Relaxed structures: P21/m Pt6Si5(001) on P63/mmc Ru(0001)

2 cells of Pt6Si5(001) on 7 of Ru(0001), with [1-10] along [5-4-10]; the film is strained by +1.5% and +0.2% in the plane and −0.4% along its normal. The learned potential PET-MAD placed the film on the substrate, for up to three pairs of terminations. DFT then relaxed up to 6 Å on each side of the interface, with the rest of the substrate held and the rest of the film rigid, and the same atoms of each slab alone.

The interface (24 Pt, 42 Ru and 20 Si atoms), relaxed in r2SCAN+rVV10:
86
Lattice="-1.3496 7.0126 0 -5.3983 -4.6751 0 0 0 40.32" pbc="T T F"
Ru -5.397 -3.118 7.16
Ru -4.048 -0.78 7.16
Ru -1.349 -0.78 7.16
Ru -5.397 1.557 7.16
Ru -2.698 1.557 7.16
Ru -4.048 3.895 7.16
Ru -1.349 3.895 7.16
Ru -5.398 -1.558 9.212
Ru -2.699 -1.558 9.212
Ru -4.049 0.779 9.212
Ru -1.349 0.78 9.212
Ru -5.398 3.117 9.212
Ru -2.699 3.117 9.212
Ru -1.349 5.455 9.212
Ru -5.399 -3.118 11.364
Ru -4.049 -0.78 11.364
Ru -1.35 -0.78 11.364
Ru -5.399 1.557 11.364
Ru -2.7 1.557 11.364
Ru -4.049 3.895 11.364
Ru -1.35 3.895 11.364
Ru -5.406 -1.56 13.512
Ru -2.703 -1.554 13.499
Ru -4.051 0.768 13.507
Ru -1.352 0.776 13.503
Ru -5.41 3.121 13.511
Ru -2.704 3.106 13.498
Ru -1.355 5.45 13.51
Ru -5.426 -3.12 15.636
Ru -4.051 -0.793 15.629
Ru -1.364 -0.774 15.63
Ru -2.705 1.539 15.617
Ru -5.382 1.556 15.6
Ru -4.056 3.919 15.591
Ru -1.351 3.88 15.615
Ru -1.365 0.745 17.725
Ru -2.779 3.085 17.667
Ru -5.392 3.179 17.686
Ru -1.325 5.463 17.651
Ru -5.428 -1.588 17.767
Ru -2.684 -1.552 17.754
Ru -3.99 0.716 17.757
Si -5.159 1.715 19.523
Si -1.567 3.859 19.486
Si -5.266 -2.881 19.809
Pt -0.865 -0.75 20.007
Si -3.197 -0.026 19.981
Pt -4.112 3.894 20.052
Pt -4.288 -1.411 21.676
Pt -1.321 1.302 21.682
Pt -4.386 1.551 21.751
Pt -1.774 4.078 21.785
Si -1.357 6.352 22.475
Si -4.062 3.873 22.559
Si -3.284 0.29 23.399
Si -0.65 2.753 23.471
Pt -3.786 -1.862 24.427
Pt -1.096 0.474 24.414
Pt -4.864 2.155 24.396
Pt -2.192 4.493 24.436
Si -5.299 -0.074 25.399
Si -2.6 2.263 25.399
Si -4.613 -3.583 26.251
Si -1.914 -1.245 26.251
Pt -4.388 1.628 27.069
Pt -1.688 3.966 27.069
Pt -4.216 -1.306 27.158
Pt -1.517 1.031 27.158
Si -5.896 0.626 28.68
Si -3.197 2.964 28.68
Pt -4.432 -3.796 28.75
Pt -1.733 -1.458 28.75
Si -4.097 -1.453 29.545
Si -1.398 0.884 29.545
Pt -5.378 0.029 30.887
Pt -2.679 2.366 30.887
Pt -5.234 -2.865 31.229
Pt -2.535 -0.528 31.229
Si -5.043 2.37 31.178
Si -2.344 4.708 31.178
Pt -4.11 4.024 32.724
Pt -1.411 6.361 32.724
Pt -3.927 1.085 33.141
Pt -1.228 3.422 33.141
Si -4.28 -1.234 33.173
Si -1.581 1.104 33.173

The strained slab of P21/m Pt6Si5(001) alone (24 Pt and 20 Si atoms), relaxed in r2SCAN+rVV10:
44
Lattice="-1.3496 7.0126 0 -5.3983 -4.6751 0 0 0 28" pbc="T T F"
Si -2.131 4.413 7.145
Pt -3.101 -2.217 7.266
Pt -0.825 -0.248 7.27
Si -5.336 2.663 7.471
Si -0.521 2.554 7.653
Si -3.059 0.032 8.2
Pt -4.448 1.632 9.443
Pt -1.805 4.035 9.547
Pt -4.441 -1.477 9.556
Pt -1.367 1.182 9.557
Si -4.084 3.908 10.181
Si -1.353 6.27 10.192
Si -3.304 0.306 11.13
Si -0.658 2.707 11.318
Pt -3.731 -1.869 12.213
Pt -1.093 0.415 12.212
Pt -4.859 2.086 12.162
Pt -2.17 4.441 12.213
Si -5.302 -0.114 13.173
Si -2.603 2.223 13.173
Si -4.616 -3.622 14.025
Si -1.917 -1.285 14.025
Pt -4.391 1.588 14.844
Pt -1.691 3.926 14.844
Pt -4.219 -1.346 14.933
Pt -1.52 0.992 14.933
Pt -4.435 -3.835 16.525
Pt -1.736 -1.498 16.525
Si -5.899 0.587 16.454
Si -3.2 2.924 16.454
Si -4.1 -1.493 17.32
Si -1.401 0.845 17.32
Pt -5.381 -0.011 18.661
Pt -2.682 2.327 18.661
Pt -5.237 -2.905 19.004
Pt -2.538 -0.567 19.004
Si -5.046 2.33 18.953
Si -2.346 4.668 18.953
Pt -4.113 3.984 20.499
Pt -1.414 6.322 20.499
Si -4.283 -1.273 20.948
Pt -3.93 1.045 20.915
Si -1.584 1.064 20.948
Pt -1.231 3.382 20.915

The interface (24 Pt, 42 Ru and 20 Si atoms), relaxed in r2SCAN+rVV10:
86
Lattice="-1.3496 7.0126 0 -5.3983 -4.6751 0 0 0 40.32" pbc="T T F"
Ru -5.397 -3.118 7.064
Ru -4.048 -0.78 7.064
Ru -1.349 -0.78 7.064
Ru -5.397 1.557 7.064
Ru -2.698 1.557 7.064
Ru -4.048 3.895 7.064
Ru -1.349 3.895 7.064
Ru -5.398 -1.558 9.116
Ru -2.699 -1.558 9.116
Ru -4.049 0.779 9.116
Ru -1.349 0.78 9.116
Ru -5.398 3.117 9.116
Ru -2.699 3.117 9.116
Ru -1.349 5.455 9.116
Ru -5.399 -3.118 11.267
Ru -4.049 -0.78 11.267
Ru -1.35 -0.78 11.267
Ru -5.399 1.557 11.267
Ru -2.7 1.557 11.267
Ru -4.049 3.895 11.267
Ru -1.35 3.895 11.267
Ru -5.401 -1.56 13.424
Ru -2.706 -1.557 13.42
Ru -4.059 0.777 13.412
Ru -1.349 0.772 13.418
Ru -5.398 3.114 13.416
Ru -2.702 3.117 13.421
Ru -1.359 5.451 13.417
Ru -5.398 -3.116 15.54
Ru -4.048 -0.787 15.547
Ru -1.363 -0.795 15.54
Ru -5.423 1.547 15.513
Ru -2.695 1.555 15.508
Ru -4.05 3.913 15.53
Ru -1.342 3.899 15.541
Ru -4.06 0.818 17.528
Ru -5.389 -1.586 17.642
Ru -1.358 0.839 17.584
Ru -5.366 3.115 17.567
Ru -2.679 3.114 17.573
Ru -1.364 5.458 17.637
Ru -2.749 -1.536 17.696
Si -5.628 1.64 19.703
Si -3.107 4.06 19.836
Pt -4.138 -0.19 19.919
Pt -1.558 2.236 19.875
Pt -1.276 -0.646 19.981
Pt -4.121 -2.999 20.053
Si -5.398 -1.527 21.462
Si -2.599 0.779 21.458
Si -2.152 5.711 22.212
Pt -5.045 0.875 22.279
Pt -2.402 3.219 22.28
Si -4.926 3.426 22.274
Pt -5.318 -1.582 23.841
Pt -2.615 0.769 23.833
Pt -6.507 2.491 23.892
Pt -3.78 4.882 23.893
Si -4.918 0.696 24.731
Si -2.219 3.034 24.731
Si -4.229 -2.81 25.583
Si -1.53 -0.472 25.583
Pt -5.764 -1.069 26.535
Pt -3.065 1.269 26.535
Pt -6.02 1.995 26.609
Pt -3.32 4.332 26.609
Si -3.508 -0.932 27.559
Si -0.809 1.406 27.559
Si -4.171 2.572 28.411
Si -1.472 4.91 28.411
Pt -5.269 -1.617 29.256
Pt -2.57 0.721 29.256
Pt -6.474 2.503 29.334
Pt -3.775 4.841 29.334
Pt -4.006 2.374 30.83
Pt -1.307 4.711 30.83
Si -4.206 -0.121 30.9
Si -1.507 2.217 30.9
Si -6.42 2.439 31.753
Si -3.721 4.776 31.753
Pt -3.696 -0.705 33.114
Pt -0.997 1.633 33.114
Si -6.054 -0.709 33.15
Si -3.355 1.628 33.15
Pt -4.91 3.419 33.254
Pt -2.21 5.756 33.254

The strained slab of P21/m Pt6Si5(001) alone (24 Pt and 20 Si atoms), relaxed in r2SCAN+rVV10:
44
Lattice="-1.3496 7.0126 0 -5.3983 -4.6751 0 0 0 26.88" pbc="T T F"
Pt -4.176 -0.195 6.801
Pt -1.466 2.131 6.805
Pt -4.02 -3.083 6.912
Pt -1.335 -0.758 6.91
Si -5.732 1.606 6.858
Si -3.021 3.929 6.854
Si -5.351 -1.56 8.274
Si -2.655 0.773 8.273
Si -4.868 3.336 9.132
Si -2.164 5.667 9.128
Pt -5.068 0.848 9.202
Pt -2.369 3.179 9.202
Pt -5.299 -1.623 10.676
Pt -2.603 0.714 10.676
Pt -6.514 2.495 10.775
Pt -3.808 4.834 10.776
Si -4.908 0.645 11.611
Si -2.208 2.982 11.611
Si -4.218 -2.861 12.464
Si -1.519 -0.524 12.464
Pt -5.754 -1.12 13.416
Pt -3.054 1.218 13.416
Pt -6.009 1.944 13.49
Pt -3.31 4.281 13.49
Si -3.498 -0.983 14.44
Si -0.799 1.354 14.44
Si -4.161 2.521 15.292
Si -1.462 4.859 15.292
Pt -5.259 -1.668 16.137
Pt -2.56 0.67 16.137
Pt -6.463 2.452 16.215
Pt -3.764 4.789 16.215
Pt -3.995 2.323 17.711
Pt -1.296 4.66 17.711
Si -4.196 -0.172 17.781
Si -1.496 2.166 17.781
Si -6.41 2.387 18.634
Si -3.711 4.725 18.634
Si -6.044 -0.761 20.031
Pt -3.686 -0.756 19.995
Si -3.345 1.577 20.031
Pt -0.987 1.581 19.995
Pt -4.899 3.368 20.135
Pt -2.2 5.705 20.135

The interface (24 Pt, 42 Ru and 20 Si atoms), relaxed in r2SCAN+rVV10:
86
Lattice="-1.3496 7.0126 0 -5.3983 -4.6751 0 0 0 40.32" pbc="T T F"
Ru -5.397 -3.118 6.918
Ru -4.048 -0.78 6.918
Ru -1.349 -0.78 6.918
Ru -5.397 1.557 6.918
Ru -2.698 1.557 6.918
Ru -4.048 3.895 6.918
Ru -1.349 3.895 6.918
Ru -5.398 -1.558 8.97
Ru -2.699 -1.558 8.97
Ru -4.049 0.779 8.97
Ru -1.349 0.78 8.97
Ru -5.398 3.117 8.97
Ru -2.699 3.117 8.97
Ru -1.349 5.455 8.97
Ru -5.399 -3.118 11.122
Ru -4.049 -0.78 11.122
Ru -1.35 -0.78 11.122
Ru -5.399 1.557 11.122
Ru -2.7 1.557 11.122
Ru -4.049 3.895 11.122
Ru -1.35 3.895 11.122
Ru -5.398 -1.566 13.27
Ru -2.697 -1.566 13.27
Ru -4.055 0.782 13.276
Ru -1.354 0.774 13.265
Ru -5.404 3.111 13.259
Ru -2.703 3.112 13.267
Ru -1.347 5.456 13.28
Ru -5.406 -3.145 15.376
Ru -4.035 -0.767 15.372
Ru -1.345 -0.783 15.385
Ru -5.393 1.555 15.414
Ru -2.7 1.557 15.389
Ru -4.052 3.883 15.369
Ru -1.363 3.907 15.387
Ru -2.648 -1.586 17.441
Ru -5.377 -1.546 17.368
Ru -5.415 3.13 17.447
Ru -4.078 0.777 17.519
Ru -1.354 0.772 17.45
Ru -2.717 3.184 17.456
Ru -1.326 5.427 17.521
Si -5.608 -2.867 19.47
Si -3.043 -0.544 19.601
Pt -5.414 -0.442 19.716
Pt -2.607 1.756 19.689
Pt -2.916 4.644 19.88
Pt -5.518 2.361 20.001
Pt -4.012 -2.189 21.541
Pt -1.334 0.114 21.586
Si -3.822 3.066 21.71
Si -1.148 5.392 21.7
Pt -4.177 0.738 21.927
Pt -1.481 3.073 21.892
Si -5.6 -3.078 23.227
Si -2.9 -0.741 23.246
Si -4.699 1.354 24.117
Si -1.998 3.691 24.102
Pt -4.581 3.943 24.053
Pt -1.871 6.279 24.07
Pt -5.692 -2.957 25.631
Pt -2.993 -0.619 25.631
Pt -5.87 -0.027 25.725
Pt -3.17 2.31 25.725
Si -3.381 -2.889 26.541
Si -0.682 -0.552 26.541
Si -4.053 0.631 27.394
Si -1.354 2.969 27.394
Pt -5.249 -3.475 28.345
Pt -2.55 -1.137 28.345
Pt -6.302 0.51 28.42
Pt -3.603 2.847 28.42
Si -4.771 -1.291 29.4
Si -2.072 1.047 29.4
Si -5.482 2.265 30.281
Si -2.783 4.602 30.281
Pt -5.645 -3.005 31.12
Pt -2.945 -0.667 31.12
Pt -5.876 -0.01 31.052
Pt -3.177 2.327 31.052
Si -4.169 -1.985 32.818
Si -1.47 0.352 32.818
Pt -5.562 2.347 32.822
Pt -2.863 4.684 32.822
Si -5.85 -0.05 33.418
Si -3.151 2.288 33.418

The strained slab of P21/m Pt6Si5(001) alone (24 Pt and 20 Si atoms), relaxed in r2SCAN+rVV10:
44
Lattice="-1.3496 7.0126 0 -5.3983 -4.6751 0 0 0 26.88" pbc="T T F"
Si -3.073 -0.526 6.517
Si -0.374 1.812 6.517
Pt -5.41 -0.553 6.609
Pt -2.71 1.784 6.609
Pt -5.604 2.405 7.014
Pt -2.907 4.741 7.014
Pt -4.028 -2.15 8.492
Pt -1.329 0.187 8.492
Si -3.835 3.084 8.585
Si -1.135 5.421 8.582
Pt -4.17 0.743 8.834
Pt -1.471 3.081 8.834
Si -5.599 -3.07 10.177
Si -2.899 -0.732 10.177
Si -4.697 1.339 11.035
Si -1.997 3.676 11.036
Pt -4.575 3.93 10.97
Pt -1.875 6.268 10.97
Pt -5.693 -2.964 12.556
Pt -2.994 -0.627 12.556
Pt -5.871 -0.035 12.65
Pt -3.172 2.303 12.65
Si -3.382 -2.897 13.466
Si -0.683 -0.559 13.466
Si -4.055 0.623 14.319
Si -1.355 2.961 14.319
Pt -5.25 -3.482 15.27
Pt -2.551 -1.145 15.27
Pt -6.303 0.502 15.345
Pt -3.604 2.84 15.345
Si -4.773 -1.298 16.325
Si -2.074 1.039 16.325
Si -5.483 2.257 17.206
Si -2.784 4.595 17.206
Pt -5.646 -3.012 18.045
Pt -2.946 -0.675 18.045
Pt -5.877 -0.018 17.977
Pt -3.178 2.32 17.977
Si -4.17 -1.993 19.743
Si -1.471 0.345 19.743
Pt -5.564 2.339 19.747
Pt -2.864 4.677 19.747
Si -5.851 -0.057 20.343
Si -3.152 2.28 20.343
